Relaxed crystal structures

BaTiTeO6 (P312), relaxed in HSE06:
{"group": "P312", "cell": {"a": 5.218, "c": 5.749}, "sites": [["Ba", "1a", 0, 0, 0], ["Ti", "1d", "1/3", "2/3", 0.5], ["Te", "1f", "2/3", "1/3", 0.5], ["O", "6l", 0.3937, 0.0061, 0.3114]]}

Ba2PdTiO6 (P3m1), relaxed in HSE06:
{"group": "P3m1", "cell": {"a": 5.803, "c": 5.104}, "sites": [["Ba", "1b", "1/3", "2/3", 0.78], ["Ba", "1c", "2/3", "1/3", 0.3004], ["Ti", "1a", 0, 0, -0.0432], ["Pd", "1a", 0, 0, 0.4512], ["O", "3d", 0.151, -0.151, 0.1925], ["O", "3d", -0.1498, 0.1498, 0.7039]]}

BaTiWO6 (P312), relaxed in HSE06:
{"group": "P312", "cell": {"a": 5.192, "c": 5.703}, "sites": [["Ba", "1a", 0, 0, 0], ["Ti", "1d", "1/3", "2/3", 0.5], ["W", "1f", "2/3", "1/3", 0.5], ["O", "6l", 0.4011, 0.0057, 0.3081]]}

BaTiPoO6 (P312), relaxed in HSE06:
{"group": "P312", "cell": {"a": 5.359, "c": 5.746}, "sites": [["Ba", "1a", 0, 0, 0], ["Ti", "1d", "1/3", "2/3", 0.5], ["Po", "1f", "2/3", "1/3", 0.5], ["O", "6l", 0.3866, -0.0085, 0.3049]]}

Ba2ZrTiO6 (P4mm), relaxed in HSE06:
{"group": "P4mm", "cell": {"a": 5.743, "c": 4.193}, "sites": [["Ba", "2c", 0.5, 0, 0], ["Ti", "1a", 0, 0, 0.529], ["Zr", "1b", 0.5, 0.5, 0.4894], ["O", "4d", 0.2419, 0.2419, 0.4784], ["O", "1a", 0, 0, 0.9537], ["O", "1b", 0.5, 0.5, 0.9844]]}
